Relaxed point defects in TiO4Sr2 (I4/mmm)

Each is one defect in a periodic cell, named by the atoms that it adds and removes. Nearby atoms may have rearranged, and its site needn't be the most stable one. Unless it was free, the lattice is the bulk crystal's, which may come from another functional.

One O vacancy (O35Sr18Ti9, charge +2), relaxed in r2SCAN+rVV10:
62
Lattice="-5.8142 -5.8142 -6.276 -5.8142 5.8142 -6.276 5.8142 -5.8142 -6.276" pbc="T T T"
O -7.706 -3.918 -14.573
O -3.92 -3.919 -14.572
Sr -1.974 -9.641 -14.388
Sr -1.945 -5.813 -14.389
Sr -5.813 -1.956 -14.385
Sr -1.974 -1.985 -14.387
Sr -5.814 -5.813 -14.276
Ti -3.882 -7.744 -12.562
O -1.944 -7.748 -12.576
O -3.889 -5.814 -12.552
Ti -7.744 -3.883 -12.561
O -5.813 -3.886 -12.552
Ti -3.882 -3.882 -12.561
O -1.944 -3.88 -12.575
O -7.752 -1.944 -12.576
O -3.875 -1.944 -12.575
Ti 0.001 -7.742 -12.542
Ti 0.001 -3.885 -12.541
Ti -7.749 0.001 -12.547
Ti -3.88 0.001 -12.547
O 0.001 -9.748 -12.397
O 0.002 -1.88 -12.397
O -9.763 0 -12.335
O -1.863 0 -12.337
Sr -5.812 -5.813 -10.756
Sr -2.045 -9.581 -10.749
Sr -1.949 -5.813 -10.719
Sr -2.046 -2.046 -10.749
Sr -5.814 -1.936 -10.722
O -3.867 -7.757 -10.575
O 0.002 -7.704 -10.573
O -3.867 -3.87 -10.575
O 0.001 -3.925 -10.573
O -7.688 0.001 -10.572
O -3.936 0 -10.572
O -5.813 -5.814 -8.299
O -1.891 -1.894 -8.296
O 1.894 -1.894 -8.296
O -2.074 -5.813 -8.229
O 2.077 -5.814 -8.229
O -5.813 -2.047 -8.238
O -5.813 2.048 -8.238
Sr 0.001 -3.857 -8.109
Sr -3.839 -3.828 -8.111
Sr -3.866 0.001 -8.113
Sr -3.839 3.829 -8.112
O 0.001 -5.814 -6.344
O -1.938 -3.869 -6.299
O 1.94 -3.869 -6.299
O -3.867 -1.933 -6.301
Ti -1.93 -1.929 -6.285
O 0.001 -1.928 -6.276
O -5.813 0 -6.333
O -1.922 0 -6.275
O -3.868 1.934 -6.3
Sr -3.768 -3.765 -4.473
Sr -3.767 3.767 -4.473
Sr 0.001 -3.876 -4.446
Sr -3.864 0.001 -4.443
O -1.944 -1.943 -4.299
O -1.944 1.944 -4.299
Ti 0.001 0.001 -0.222

One Sr vacancy (O36Sr17Ti9, charge -2), relaxed in r2SCAN+rVV10:
62
Lattice="-5.8142 -5.8142 -6.276 -5.8142 5.8142 -6.276 5.8142 -5.8142 -6.276" pbc="T T T"
Ti -5.813 -5.813 -18.795
O -3.712 -7.907 -14.533
O -3.711 -3.724 -14.533
Sr -1.936 -5.814 -14.376
Sr -9.713 -1.907 -14.384
Sr -5.813 -1.924 -14.372
Sr -1.913 -1.906 -14.384
Ti -3.898 -7.727 -12.644
O -3.825 -5.816 -12.6
Ti -3.897 -3.899 -12.644
O -5.813 -3.809 -12.581
O -1.924 -7.766 -12.502
Ti 0 -7.754 -12.54
O 0.001 -5.816 -12.513
O -1.924 -3.868 -12.501
Ti 0.001 -3.873 -12.539
O -7.757 -1.927 -12.517
O -3.869 -1.926 -12.517
Ti -7.757 0.001 -12.527
O -5.813 -0.003 -12.508
Ti -3.87 0.001 -12.528
Sr -1.927 -9.693 -10.695
Sr -1.98 -5.815 -10.732
Sr -5.813 -1.988 -10.736
Sr -1.926 -1.935 -10.694
O 0.001 -0.002 -10.658
O -3.902 -7.724 -10.571
O -3.902 -3.907 -10.571
O 0.001 -7.786 -10.534
O 0.002 -3.846 -10.534
O -7.789 -0.003 -10.537
O -3.836 -0.001 -10.538
O -1.901 -5.816 -8.263
O 1.903 -5.815 -8.263
O -2.1 -2.096 -8.257
O -5.813 -1.902 -8.26
O -5.814 1.9 -8.26
O -2.101 2.09 -8.258
Sr -3.901 -3.908 -8.108
Sr 0 -3.889 -8.096
Sr 3.902 -3.909 -8.108
Sr -3.878 0.001 -8.101
Ti -1.916 -1.913 -6.368
Ti -1.915 1.916 -6.368
O -3.871 -5.817 -6.31
O 3.873 -5.816 -6.309
O -5.814 -3.873 -6.302
O 0.002 -2.01 -6.304
O -1.988 -0.002 -6.324
O -5.814 3.869 -6.302
O -1.943 -3.893 -6.24
O 1.945 -3.892 -6.241
O -3.887 -1.952 -6.226
O -3.887 1.946 -6.225
Sr 0.002 -3.827 -4.46
Sr -3.833 -0.001 -4.456
Sr 0 0.001 -4.536
Sr -3.888 -3.879 -4.418
Sr -3.886 3.879 -4.419
O -1.909 -1.911 -4.295
O -1.91 1.906 -4.294
O 0.001 -0.002 -2.045

One Ti vacancy (O36Sr18Ti8, charge -4), relaxed in r2SCAN+rVV10:
62
Lattice="-5.8142 -5.8142 -6.276 -5.8142 5.8142 -6.276 5.8142 -5.8142 -6.276" pbc="T T T"
O -7.75 -3.876 -14.533
O -3.881 -3.876 -14.534
Sr -1.93 -5.814 -14.364
Sr -5.816 -1.93 -14.368
Sr -1.778 -1.778 -14.344
O -1.944 -7.729 -12.553
O -3.853 -5.815 -12.554
O -5.816 -3.855 -12.554
O -1.944 -3.9 -12.553
Ti -3.85 -3.847 -12.553
Ti -0.001 -3.836 -12.552
O -7.744 -1.943 -12.553
O -3.888 -1.943 -12.552
Sr -1.778 -1.776 -10.762
Sr -1.932 -5.815 -10.741
Sr -5.816 -1.929 -10.738
O -7.75 -3.877 -10.573
O -3.882 -3.877 -10.573
O -0.001 -7.729 -10.53
O -0.001 -3.9 -10.53
O -7.726 0 -10.53
O -3.904 0 -10.53
O -0.002 0.001 -10.229
O -1.912 -5.814 -8.299
O 1.908 -5.814 -8.299
O -5.816 -1.917 -8.3
O -1.935 -1.938 -8.257
O 1.933 -1.939 -8.257
O -5.815 1.916 -8.3
Sr -4.038 -4.039 -8.068
Sr 4.037 -4.04 -8.068
Sr -0.001 -3.885 -8.093
Sr -3.887 0 -8.089
Sr -4.039 4.038 -8.068
Sr -0.002 -0.001 -7.967
O -3.78 -5.815 -6.277
Ti -1.977 -5.814 -6.277
O -0.001 -5.814 -6.277
Ti 1.974 -5.815 -6.278
O 3.777 -5.815 -6.277
O -1.929 -3.871 -6.277
O 1.926 -3.872 -6.278
O -5.816 -3.781 -6.277
Ti -5.815 -1.979 -6.277
Ti -1.966 -1.968 -6.277
O -0.001 -1.96 -6.277
Ti 1.965 -1.969 -6.278
O -3.873 -1.915 -6.277
O -5.815 0 -6.277
O -1.964 -0.001 -6.278
O -3.873 1.914 -6.277
Ti -1.968 1.968 -6.277
O -5.815 3.78 -6.277
Sr -0.002 -0.001 -4.587
Sr -4.039 -4.037 -4.487
Sr 4.036 -4.038 -4.486
Sr -0.001 -3.885 -4.461
Sr -3.885 -0.001 -4.465
Sr -4.04 4.039 -4.486
O -1.936 -1.938 -4.297
O 1.933 -1.939 -4.297
O -0.001 -0.001 -2.325

One Ti vacancy (O36Sr18Ti8, charge -3, atomic moments summing to 0.8 μB), relaxed in r2SCAN+rVV10:
62
Lattice="-5.8142 -5.8142 -6.276 -5.8142 5.8142 -6.276 5.8142 -5.8142 -6.276" pbc="T T T"
O -7.743 -3.884 -14.541
O -3.888 -3.883 -14.541
Sr -1.934 -5.815 -14.365
Sr -5.816 -1.931 -14.369
Sr -1.818 -1.819 -14.333
O -0.002 -9.606 -12.551
O -1.949 -7.73 -12.553
O -3.868 -5.814 -12.554
O -5.815 -3.871 -12.555
Ti -3.857 -3.854 -12.554
O -1.949 -3.899 -12.552
Ti -0.001 -3.838 -12.552
O -0.001 -2.023 -12.551
O -7.744 -1.949 -12.553
O -3.887 -1.949 -12.553
Sr -1.824 -1.82 -10.773
Sr -1.934 -5.815 -10.741
Sr -5.816 -1.933 -10.737
O -7.742 -3.885 -10.566
O -3.889 -3.885 -10.566
O -0.001 -7.74 -10.536
O -0.001 -3.89 -10.536
O -7.736 -0.001 -10.536
O -3.895 0 -10.536
O -0.001 0.001 -10.27
O -1.924 -5.814 -8.293
O 1.92 -5.814 -8.293
O -5.816 -1.925 -8.293
O -1.928 -1.931 -8.265
O 1.924 -1.931 -8.265
O -5.816 1.924 -8.293
Sr -3.999 -3.998 -8.057
Sr 3.996 -3.998 -8.057
Sr -0.002 -3.884 -8.093
Sr -3.883 0 -8.089
Sr -3.999 3.996 -8.057
Sr -0.001 0 -7.984
O -3.792 -5.815 -6.276
Ti -1.976 -5.814 -6.276
O -0.002 -5.814 -6.276
Ti 1.973 -5.815 -6.277
O 3.789 -5.814 -6.277
O -1.93 -3.866 -6.277
O 1.927 -3.866 -6.277
Ti -5.815 -1.977 -6.276
Ti -1.959 -1.961 -6.278
Ti 1.957 -1.961 -6.278
O -3.867 -1.916 -6.277
O -0.002 -1.944 -6.278
O -5.815 0 -6.277
O -1.949 -0.001 -6.278
O -3.867 1.916 -6.276
Ti -1.96 1.961 -6.278
Sr -0.001 -0.001 -4.573
Sr -3.993 -3.993 -4.497
Sr 3.99 -3.994 -4.497
Sr -0.001 -3.882 -4.461
Sr -3.883 -0.001 -4.465
Sr -3.993 3.994 -4.497
O -1.929 -1.931 -4.29
O 1.926 -1.931 -4.29
O -0.001 -0.002 -2.29

One interstitial O atom (O37Sr18Ti9, charge -2), loosely relaxed in r2SCAN+rVV10:
64
Lattice="-5.8142 -5.8142 -6.276 -5.8142 5.8142 -6.276 5.8142 -5.8142 -6.276" pbc="T T T"
O -5.793 -5.797 -16.863
O -3.86 -7.723 -14.555
O -3.823 -3.874 -14.578
Sr -5.793 -5.759 -14.413
Sr -1.935 -5.758 -14.383
Sr -5.794 -1.99 -14.413
Sr -1.938 -1.989 -14.382
O -5.848 -3.874 -12.726
O -1.938 -7.766 -12.58
O -3.876 -5.813 -12.559
O -3.877 -1.934 -12.557
Ti -7.752 -3.874 -12.549
Ti -3.907 -3.875 -12.506
O -1.939 -3.874 -12.461
Ti 0.03 -3.875 -12.504
O -7.754 -1.966 -12.434
Sr -1.939 -9.688 -10.752
Sr -1.941 -5.81 -10.655
O -4.291 -3.874 -10.679
O 0.414 -3.873 -10.678
Sr -9.652 -1.897 -10.729
Sr -5.855 -1.895 -10.732
Sr -1.938 -1.94 -10.657
O 0.021 -7.765 -10.588
O -7.752 -3.874 -10.556
O -7.754 0.049 -10.573
O -3.898 0.016 -10.588
O -1.938 -3.874 -9.445
O 1.952 -5.839 -8.279
O -5.83 -1.913 -8.279
O -5.868 1.943 -8.301
O -1.94 1.939 -8.328
O -1.937 -6.214 -8.195
Sr -3.864 -3.877 -8.218
Sr -0.007 -3.873 -8.217
O -1.939 -1.533 -8.195
Sr 3.872 -3.877 -8.123
Sr -3.901 0.055 -8.138
Sr -3.897 3.828 -8.14
O -3.843 1.941 -6.451
Ti -1.938 -5.838 -6.365
O -1.938 -3.874 -6.419
Ti -1.938 -1.911 -6.366
O -3.879 -5.803 -6.304
O 0.002 -5.803 -6.306
Ti 1.938 -5.815 -6.299
O 3.876 -5.795 -6.303
O -5.83 -3.873 -6.298
O 1.953 -3.874 -6.296
Ti -5.814 -1.934 -6.3
O -3.878 -1.945 -6.306
O 0.001 -1.944 -6.304
Ti 1.936 -1.936 -6.301
O -5.814 0.001 -6.281
O -5.814 3.88 -6.282
O -1.94 0.033 -6.158
Sr -3.831 -3.873 -4.49
Sr -0.045 -3.875 -4.489
Sr -3.837 -0.039 -4.454
Sr -0.04 -0.041 -4.456
O -1.938 -1.982 -4.296
O 1.917 -1.95 -4.312
O -0.016 -0.021 -2.003
Ti 0 0 -0.022

One interstitial O atom (O37Sr18Ti9, charge -1, atomic moments summing to 0.9 μB), loosely relaxed in r2SCAN+rVV10:
64
Lattice="-5.8142 -5.8142 -6.276 -5.8142 5.8142 -6.276 5.8142 -5.8142 -6.276" pbc="T T T"
O -5.795 -5.812 -16.862
O -3.859 -7.73 -14.558
O -7.754 -3.871 -14.596
O -3.816 -3.87 -14.569
Sr -5.804 -5.775 -14.416
Sr -1.938 -5.763 -14.391
Sr -1.938 -1.968 -14.396
Sr -5.807 -1.949 -14.407
O -5.839 -3.87 -12.705
O -0.026 -9.688 -12.56
O -1.939 -7.764 -12.593
O -3.881 -5.812 -12.558
Ti -7.753 -3.868 -12.584
O -3.869 -1.932 -12.575
Ti -3.868 -0.009 -12.554
Ti -0.008 -0.01 -12.554
Ti -3.902 -3.873 -12.527
O -7.753 -1.929 -12.526
O -1.939 -3.884 -12.439
Sr -1.94 -5.925 -10.739
O -4.208 -3.818 -10.658
O 0.331 -3.817 -10.658
Sr -1.938 -1.998 -10.661
Sr -9.655 -1.917 -10.744
Sr -5.851 -1.917 -10.746
O 0.016 -7.759 -10.591
O -7.753 -3.833 -10.584
O -7.753 0.044 -10.6
O -3.896 0.002 -10.586
O -1.938 -4.097 -9.292
O -1.939 -6.076 -8.263
O 1.963 -5.814 -8.281
O -5.832 -1.917 -8.282
O -5.876 1.945 -8.293
Sr -3.973 -3.889 -8.158
Sr 0.097 -3.888 -8.158
O -1.938 -1.627 -8.236
Sr 3.876 -3.884 -8.131
Sr -3.888 0.039 -8.139
Sr -3.885 3.865 -8.133
O -1.938 -3.865 -6.381
Ti -1.939 -1.919 -6.355
O -3.852 1.944 -6.429
O -3.879 -5.793 -6.304
Ti -1.938 -5.802 -6.292
O 0.003 -5.792 -6.304
O 3.876 -5.816 -6.278
O 1.963 -3.874 -6.284
Ti -5.813 -1.938 -6.306
O -3.879 -1.946 -6.312
O 0.002 -1.945 -6.312
Ti 1.936 -1.938 -6.306
O -5.811 0.002 -6.282
Ti -5.79 1.941 -6.251
O -5.821 3.882 -6.299
O -1.938 0.034 -6.208
Sr 3.876 -3.883 -4.469
Sr -3.862 -3.848 -4.476
Sr -0.015 -3.848 -4.476
Sr -3.84 -0.01 -4.467
Sr -0.036 -0.01 -4.466
O -1.938 -1.956 -4.312
O 1.922 -1.946 -4.315
O -0.026 0.001 -2.005

One interstitial Sr atom (O36Sr19Ti9, charge +2), relaxed in r2SCAN+rVV10:
64
Lattice="-5.8142 -5.8142 -6.276 -5.8142 5.8142 -6.276 5.8142 -5.8142 -6.276" pbc="T T T"
O -5.801 -5.766 -16.87
O -3.838 -7.736 -14.559
O -3.726 -3.874 -14.471
Sr -1.938 -9.688 -14.411
Sr -5.812 -5.795 -14.391
Sr -1.939 -5.825 -14.434
Sr -5.811 -1.954 -14.391
Sr -1.938 -1.923 -14.434
O -1.939 -7.813 -12.609
Ti -7.751 -3.875 -12.582
O -5.796 -3.874 -12.602
O -7.753 -1.921 -12.561
O -0.035 -9.688 -12.548
O -3.846 -5.819 -12.537
O -0.031 -5.819 -12.538
Ti -3.851 -3.875 -12.531
Ti -0.023 -3.874 -12.533
O -3.845 -1.928 -12.537
O -0.032 -1.929 -12.538
O -1.939 -3.874 -12.14
Sr -1.938 -1.5 -10.851
Sr -1.938 -6.247 -10.85
Sr -9.672 -1.944 -10.761
Sr -5.833 -1.944 -10.76
Sr -1.939 -9.688 -10.75
O -7.753 0.122 -10.673
O 0.012 -7.796 -10.594
O -7.754 -3.873 -10.602
O -3.89 0.048 -10.594
O -4.087 -3.874 -10.48
O 0.209 -3.873 -10.481
Sr -1.939 -3.874 -9.478
O -1.938 -5.984 -8.393
O -1.938 -1.765 -8.394
O 1.978 -5.826 -8.283
O -5.854 -1.922 -8.283
O -1.94 1.941 -8.28
O -5.966 1.941 -8.196
Sr -3.878 0.02 -8.115
Sr -3.878 3.86 -8.115
Sr -4.28 -3.875 -8.024
Sr 0.403 -3.875 -8.024
O -1.938 -3.873 -6.637
Ti -5.804 -5.819 -6.301
O -3.882 -5.79 -6.347
Ti -1.939 -5.8 -6.349
O 0.006 -5.79 -6.347
Ti 1.926 -5.82 -6.301
O 3.875 -5.748 -6.333
O 1.972 -3.873 -6.273
O -3.882 -1.958 -6.347
Ti -1.938 -1.95 -6.349
O 0.005 -1.957 -6.347
Ti -5.803 -1.928 -6.301
Ti 1.926 -1.929 -6.301
O -1.939 -0.012 -6.285
O -3.897 1.941 -6.327
Sr -3.869 -3.875 -4.455
Sr -0.008 -3.875 -4.456
Sr -3.858 0.011 -4.484
Sr -0.019 0.009 -4.484
O -1.939 -2.055 -4.399
O 1.925 -1.981 -4.318
O -0.041 -0.012 -2.007

One interstitial Ti atom (O36Sr18Ti10, charge +4), relaxed in r2SCAN+rVV10:
64
Lattice="-5.8142 -5.8142 -6.276 -5.8142 5.8142 -6.276 5.8142 -5.8142 -6.276" pbc="T T T"
O -5.792 -5.764 -16.871
O -7.754 -3.873 -14.548
O -3.711 -3.874 -14.477
Sr -1.938 -5.888 -14.391
Sr -5.786 -5.807 -14.376
Sr -5.786 -1.943 -14.376
Sr -1.938 -1.86 -14.39
O -1.939 -7.872 -12.661
O -7.752 -1.897 -12.677
O -3.832 -5.818 -12.552
O -0.045 -5.818 -12.552
Ti -3.837 -3.874 -12.608
O -3.831 -1.928 -12.553
O -0.046 -1.928 -12.553
O -5.758 -3.874 -12.536
Ti -7.753 0.006 -12.336
O -1.939 -3.875 -12.101
Sr -1.939 -6.312 -10.91
Sr -1.938 -1.435 -10.91
Sr -1.938 -9.687 -10.76
Sr -5.754 -5.774 -10.736
Sr -5.754 -1.974 -10.735
O 0.022 -7.798 -10.595
O -3.899 0.051 -10.596
O -7.752 -0.082 -10.532
O -3.795 -3.871 -10.422
O -0.081 -3.87 -10.422
Ti -1.938 -3.872 -9.874
O -1.938 -5.286 -8.708
O -1.939 -2.458 -8.705
O -5.789 -5.82 -8.277
O 1.911 -5.82 -8.278
O -5.789 -1.927 -8.277
O 1.912 -1.927 -8.277
Sr 3.876 -3.875 -8.173
O -5.98 1.94 -8.201
Sr -3.905 0.008 -8.1
Sr -3.905 3.87 -8.1
Sr -4.017 -3.875 -7.952
Sr 0.141 -3.874 -7.952
O 3.875 -5.689 -6.384
O -1.939 -0.039 -6.401
Ti -5.786 -5.788 -6.345
O -3.836 -5.831 -6.345
O -0.041 -5.831 -6.344
Ti 1.909 -5.788 -6.344
O -5.779 -3.874 -6.281
O 1.901 -3.874 -6.281
Ti -5.786 -1.96 -6.344
Ti 1.908 -1.96 -6.344
O -3.836 -1.918 -6.343
O -0.041 -1.918 -6.343
Ti -5.854 1.94 -6.331
O -3.933 1.94 -6.26
Ti -1.938 1.939 -6.316
O -1.939 -3.875 -6.155
Ti -1.939 -1.943 -6.06
Sr -3.936 0.04 -4.46
Sr -3.937 3.84 -4.459
Sr -3.965 -3.874 -4.406
Sr 0.088 -3.874 -4.405
O -1.939 1.939 -4.371
O 1.915 -1.984 -4.319
O -1.938 -1.852 -4.256

O in place of one Sr atom (O37Sr17Ti9, charge -2), loosely relaxed in r2SCAN+rVV10:
63
Lattice="-5.8142 -5.8142 -6.276 -5.8142 5.8142 -6.276 5.8142 -5.8142 -6.276" pbc="T T T"
Ti -5.793 -5.805 -18.754
O -5.756 -5.76 -16.914
O -3.684 -7.892 -14.502
O -7.894 -3.709 -14.514
O -3.687 -3.706 -14.525
Sr -1.9 -9.711 -14.36
Sr -1.934 -5.798 -14.362
Sr -9.699 -1.896 -14.36
Sr -5.798 -1.916 -14.359
Sr -1.895 -1.881 -14.38
Ti -3.889 -7.715 -12.619
O -3.818 -5.803 -12.59
Ti -7.717 -3.878 -12.605
Ti -3.892 -3.888 -12.636
O -5.796 -3.783 -12.575
O -1.899 -7.744 -12.454
O 0.019 -5.795 -12.512
O -1.914 -3.856 -12.474
Ti 0.01 -3.848 -12.501
O -7.734 -1.895 -12.52
O -3.842 -1.912 -12.498
O -0.007 -1.922 -12.532
Ti -7.737 0.029 -12.514
O -5.787 0.015 -12.512
Ti -3.846 0.006 -12.484
Sr -5.801 -5.788 -10.805
Sr -1.898 -9.696 -10.663
Sr -1.973 -5.778 -10.714
Sr -5.822 -1.962 -10.72
Sr -9.651 -1.919 -10.669
Sr -1.914 -1.917 -10.71
O -3.898 -7.7 -10.556
O -3.913 -3.905 -10.567
O 0.113 -7.763 -10.547
O 0.05 -3.86 -10.531
O -7.72 -3.792 -10.53
O -7.769 -0.019 -10.516
O -3.853 0.015 -10.522
O -1.949 -2.612 -8.363
O -1.884 -5.796 -8.254
O 1.958 -5.812 -8.251
O -5.84 -1.885 -8.252
O -1.772 -1.156 -8.27
O -5.822 1.951 -8.249
Sr -3.972 -3.973 -8.108
Sr 0.116 -3.948 -8.079
Sr -3.929 0.111 -8.074
O -3.832 -1.927 -6.388
O -3.859 -5.815 -6.312
O 3.895 -5.799 -6.261
O -5.794 -3.852 -6.292
O 0.015 -2.022 -6.306
Ti -5.809 -1.923 -6.273
Ti -1.9 -1.885 -6.345
O 1.981 -3.879 -6.213
O -3.882 1.997 -6.229
O -1.938 -3.889 -6.143
O -1.989 0.076 -6.136
Sr -3.868 -3.866 -4.412
Sr 0.015 -3.816 -4.45
Sr -3.84 0.014 -4.443
O -1.912 -1.885 -4.338
O -0.007 0.004 -2.037

O in place of one Sr atom (O37Sr17Ti9, charge -4), relaxed in r2SCAN+rVV10:
63
Lattice="-5.8142 -5.8142 -6.276 -5.8142 5.8142 -6.276 5.8142 -5.8142 -6.276" pbc="T T T"
Ti -5.755 -5.798 -18.695
O -5.614 -5.651 -16.88
O -3.6 -7.881 -14.498
O -3.688 -3.725 -14.452
O -7.862 -3.528 -14.503
Sr -5.763 -1.952 -14.353
Sr -1.966 -5.766 -14.338
Sr -1.902 -1.897 -14.225
O -3.803 -5.821 -12.563
Ti -7.729 -3.875 -12.629
Ti -3.915 -3.911 -12.555
O -5.801 -3.782 -12.578
O -9.667 -0.069 -12.601
O -5.793 -0.063 -12.571
O 0.001 -5.805 -12.511
Ti -7.727 0.024 -12.521
O -1.886 -7.788 -12.372
O -1.914 -3.88 -12.358
Ti 0.006 -3.859 -12.407
O -7.744 -1.933 -12.366
O -3.828 -1.918 -12.405
O -0.021 -1.92 -12.392
Ti -3.868 0.005 -12.426
O -1.917 0.066 -12.399
Sr -1.977 -5.822 -10.69
Sr -5.86 -1.978 -10.704
Sr -9.611 -1.927 -10.651
Sr -1.824 -9.782 -10.571
O 0.227 -7.762 -10.568
Sr -1.932 -1.894 -10.596
O -4.013 -3.963 -10.548
O 0.183 -3.95 -10.515
O -7.728 -3.881 -10.486
O -7.756 0.021 -10.482
O -4.029 0.081 -10.528
O -1.88 -0.536 -8.606
O -1.87 -2.982 -8.542
O -1.9 -5.993 -8.258
O -5.953 -1.868 -8.257
O 2.01 -5.841 -8.203
O -5.88 2.002 -8.207
Sr 0.15 -4.057 -8.09
Sr -3.924 -4.039 -8.107
Sr -4.093 0.225 -8.13
Sr -3.932 3.915 -8.076
Sr 3.923 -3.937 -8.048
Ti -1.831 -1.665 -7.209
O -3.758 -1.864 -6.622
O -0.03 -1.951 -6.507
O -5.726 -3.837 -6.306
Ti -5.767 -1.929 -6.311
Ti 1.908 -1.921 -6.349
O -3.887 2.002 -6.277
O -1.934 -3.965 -6.196
O 1.921 -3.868 -6.216
O -1.969 0.091 -6.169
Sr -0.149 -3.674 -4.476
Sr -3.694 -0.114 -4.455
Sr -0.119 -0.084 -4.519
Sr -3.702 -3.739 -4.424
O 1.798 -1.886 -4.295
O -1.917 -1.916 -4.002
O -0.025 -0.021 -1.962

O in place of one Sr atom (O37Sr17Ti9, charge -1, atomic moments summing to 0.9 μB), loosely relaxed in r2SCAN+rVV10:
63
Lattice="-5.8142 -5.8142 -6.276 -5.8142 5.8142 -6.276 5.8142 -5.8142 -6.276" pbc="T T T"
O -5.742 -5.795 -16.942
O -3.718 -7.906 -14.488
O -7.899 -3.725 -14.493
O -3.719 -3.734 -14.526
Sr -1.907 -9.698 -14.369
Sr -1.939 -5.829 -14.364
Sr -9.693 -1.913 -14.369
Sr -5.814 -1.944 -14.363
Sr -1.916 -1.918 -14.336
Ti -3.902 -3.912 -12.656
Ti -3.892 -7.729 -12.586
O -3.818 -5.813 -12.563
Ti -7.723 -3.904 -12.597
O -1.902 -7.759 -12.475
Ti -0.002 -7.756 -12.525
O 0.02 -5.81 -12.497
O -1.921 -3.871 -12.522
Ti 0.01 -3.872 -12.535
O -5.806 -3.809 -12.542
O -7.745 -1.913 -12.496
O -3.873 -1.925 -12.54
Ti -11.614 -0.002 -12.538
Ti -7.749 -0.008 -12.533
O -5.809 0.012 -12.522
Ti -3.871 0.005 -12.538
Sr -5.756 -5.748 -10.78
Sr -1.973 -1.959 -10.83
Sr -1.965 -5.792 -10.708
Sr -5.8 -1.966 -10.714
Sr -9.704 -1.916 -10.667
O -3.882 -7.72 -10.552
O 0.103 -7.774 -10.544
O -7.724 -3.87 -10.548
O -3.866 -3.879 -10.545
O -0.007 -3.842 -10.515
O -3.888 -0.014 -10.532
O -7.768 0.052 -10.537
O -1.356 -0.824 -8.638
O -5.795 -5.794 -8.304
O -1.942 -2.045 -8.324
O -1.896 -5.797 -8.249
O 1.926 -5.789 -8.246
O -5.805 -1.897 -8.241
O -5.788 1.905 -8.241
Sr -3.917 -3.921 -8.093
Sr 0.053 -3.878 -8.052
Sr -3.883 0.043 -8.075
O -3.86 -5.809 -6.319
O 3.881 -5.817 -6.281
O -5.799 -3.869 -6.294
O -1.939 -3.851 -6.266
O -3.825 -1.946 -6.33
O -5.817 3.876 -6.299
O 1.961 -3.89 -6.208
O -0.008 -2.006 -6.221
O -1.998 -0.015 -6.191
O -3.885 1.964 -6.206
Ti -1.91 -1.928 -6.036
Sr -3.929 -3.948 -4.391
Sr 0.059 -3.91 -4.419
Sr 3.913 -3.933 -4.38
Sr -3.89 0.066 -4.412
O -1.943 -1.953 -4.203

O in place of one Sr atom (O37Sr17Ti9, charge -3, atomic moments summing to 0.9 μB), relaxed in r2SCAN+rVV10:
63
Lattice="-5.8142 -5.8142 -6.276 -5.8142 5.8142 -6.276 5.8142 -5.8142 -6.276" pbc="T T T"
Ti -5.78 -5.799 -18.724
O -5.696 -5.719 -16.901
O -3.652 -7.891 -14.504
O -3.688 -3.718 -14.493
O -7.886 -3.641 -14.511
Sr -1.948 -5.774 -14.355
Sr -9.716 -1.896 -14.35
Sr -5.792 -1.931 -14.352
Sr -1.894 -1.89 -14.32
Ti -3.89 -7.725 -12.622
O -3.813 -5.814 -12.583
Ti -7.723 -3.883 -12.617
Ti -3.907 -3.902 -12.599
O -5.805 -3.784 -12.581
O 0.01 -5.8 -12.508
Ti 0.008 -3.855 -12.453
O -7.747 -1.906 -12.454
O -3.848 -1.916 -12.458
O 0.002 -1.92 -12.475
O -5.791 -0.005 -12.527
Ti -3.857 0.003 -12.453
O -1.919 0.034 -12.477
O -1.895 -7.754 -12.43
O -1.915 -3.862 -12.419
Sr -1.978 -5.799 -10.701
Sr -5.843 -1.969 -10.721
Sr -9.637 -1.916 -10.667
Sr -1.878 -9.711 -10.64
O 0.141 -7.766 -10.55
O -3.919 -7.704 -10.556
O -3.968 -3.941 -10.57
Sr -1.914 -1.903 -10.648
O 0.105 -3.889 -10.525
O -7.718 -3.84 -10.518
O -7.762 0.021 -10.512
O -3.912 0.038 -10.522
O -1.934 -2.83 -8.435
O -1.772 -0.807 -8.376
O -1.883 -5.902 -8.253
O -5.87 -1.878 -8.256
O 1.978 -5.825 -8.23
O -5.84 1.965 -8.227
Sr -3.987 -3.989 -8.127
Sr 0.139 -3.993 -8.097
Sr 3.911 -3.922 -8.072
Sr -4.001 0.155 -8.1
Ti -1.869 -1.838 -6.756
O 0.004 -1.997 -6.352
O -3.809 -1.906 -6.435
O -3.854 -5.815 -6.321
Ti -1.921 -5.77 -6.254
O -5.783 -3.842 -6.296
Ti -5.796 -1.924 -6.281
O -1.923 -3.887 -6.205
O 1.962 -3.874 -6.211
O -1.977 0.062 -6.163
O -3.879 1.987 -6.244
Sr -0.079 -3.736 -4.456
Sr -0.062 -0.055 -4.526
Sr -3.766 -3.776 -4.431
Sr -3.755 -0.067 -4.45
O -1.915 -1.91 -4.172
O -0.015 -0.006 -2.008
